Relaxed surfaces of OSc2N2H2 (P-3m1)

Miller indices refer to the conventional cell with roughly a = 3.2 Å, c = 7.3 Å. A slab's termination, or an adsorbate's site, needn't be the most stable one. Unless it was free, the lattice is the bulk crystal's, which may come from another functional.

A (0001) slab (4 H, 4 N, 2 O and 4 Sc atoms), relaxed in r2SCAN+rVV10:
14
Lattice="3.2589 0 0 -1.6294 2.8223 0 0 0 29.5311" pbc="T T F"
H 0 1.882 7.464
N 0 1.882 8.483
Sc 1.629 0.941 9.383
O 0 0 10.804
Sc 0 1.882 12.223
N 1.629 0.941 13.126
H 1.629 0.941 14.147
H 0 1.882 15.384
N 0 1.882 16.405
Sc 1.629 0.941 17.308
O 0 0 18.727
Sc 0 1.882 20.148
N 1.629 0.941 21.048
H 1.629 0.941 22.067

A (0001) slab (6 H, 6 N, 3 O and 6 Sc atoms), relaxed in r2SCAN+rVV10 with the first 9 atoms held:
21
Lattice="3.2589 0 0 -1.6294 2.8223 0 0 0 37.4569" pbc="T T F"
H 1.629 0.941 14.155
H 0 1.882 15.376
N 0 1.882 16.408
Sc 1.629 0.941 17.315
O 0 0 18.728
Sc 0 1.882 20.142
N 1.629 0.941 21.049
H 1.629 0.941 22.081
H 0 1.882 23.302
H 0 1.882 7.476
N 0 1.882 8.495
Sc 1.629 0.941 9.394
O 0 0 10.814
Sc 0 1.882 12.233
N 1.629 0.941 13.135
N 0 1.882 24.322
Sc 1.629 0.941 25.224
O 0 0 26.643
Sc 0 1.882 28.063
N 1.629 0.941 28.962
H 1.629 0.941 29.981
